Relaxed surfaces of MgAs2O6 (P-31m)

Miller indices refer to the conventional cell with roughly a = 4.8 Å, c = 4.5 Å. A slab's termination, or an adsorbate's site, needn't be the most stable one. Unless it was free, the lattice is the bulk crystal's, which may come from another functional.

A (0001) slab (20 As, 10 Mg and 60 O atoms), relaxed in r2SCAN+rVV10 with the first 32 atoms held:
90
Lattice="4.7634 0 0 0 8.2505 0 0 0 36.8922" pbc="T T F"
O 3.036 0 14.943
O 0.864 1.496 14.943
O 3.245 2.629 14.943
O 0.654 4.125 14.943
O 3.245 5.621 14.943
O 0.864 6.754 14.943
Mg 0 0 16.189
Mg 2.382 4.125 16.189
O 1.727 0 17.435
O 3.9 1.496 17.435
O 1.518 2.629 17.435
O 4.109 4.125 17.435
O 1.518 5.621 17.435
O 3.9 6.754 17.435
As 2.382 1.375 18.446
As 0 2.75 18.446
As 0 5.5 18.446
As 2.382 6.875 18.446
O 3.036 0 19.457
O 0.864 1.496 19.457
O 3.245 2.629 19.457
O 0.654 4.125 19.457
O 3.245 5.621 19.457
O 0.864 6.754 19.457
Mg 0 0 20.703
Mg 2.382 4.125 20.703
O 1.727 0 21.95
O 3.9 1.496 21.95
O 1.518 2.629 21.95
O 4.109 4.125 21.95
O 1.518 5.621 21.95
O 3.9 6.754 21.95
Mg 0.011 0 7.825
O 1.839 0 8.327
O 3.85 1.565 8.357
O 1.471 2.541 8.373
O 4.162 4.125 8.404
O 1.471 5.709 8.373
O 3.85 6.685 8.357
As 2.366 1.418 9.421
As 0.017 2.792 9.386
As 0.017 5.459 9.386
As 2.366 6.833 9.421
O 3.057 0 10.372
O 0.831 1.45 10.408
O 3.252 2.632 10.424
O 3.252 5.618 10.424
O 0.831 6.801 10.408
O 0.693 4.125 10.45
Mg 4.755 0 11.691
Mg 2.394 4.125 11.67
O 1.732 0 12.918
O 3.899 1.497 12.922
O 1.517 2.626 12.919
O 4.108 4.125 12.922
O 1.517 5.624 12.919
O 3.899 6.754 12.922
As 2.381 1.376 13.933
As 0 2.751 13.93
As 0 5.5 13.93
As 2.381 6.875 13.933
As 2.381 1.374 22.962
As 0 2.75 22.96
As 0 5.501 22.96
As 2.381 6.876 22.962
O 3.037 0 23.97
O 0.865 1.499 23.974
O 3.246 2.629 23.971
O 0.65 4.125 23.975
O 3.246 5.622 23.971
O 0.865 6.751 23.974
Mg 4.751 0 25.222
Mg 2.39 4.125 25.201
O 1.688 0 26.442
O 3.893 1.493 26.469
O 1.551 2.675 26.485
O 4.088 4.125 26.521
O 1.551 5.575 26.485
O 3.893 6.758 26.469
As 2.365 1.333 27.506
As 0.015 2.707 27.472
As 0.015 5.543 27.472
As 2.365 6.917 27.506
O 2.983 0 28.488
O 0.911 1.584 28.519
O 3.295 2.56 28.535
O 3.295 5.691 28.535
O 0.911 6.666 28.519
O 0.543 4.125 28.565
Mg 2.37 4.125 29.068
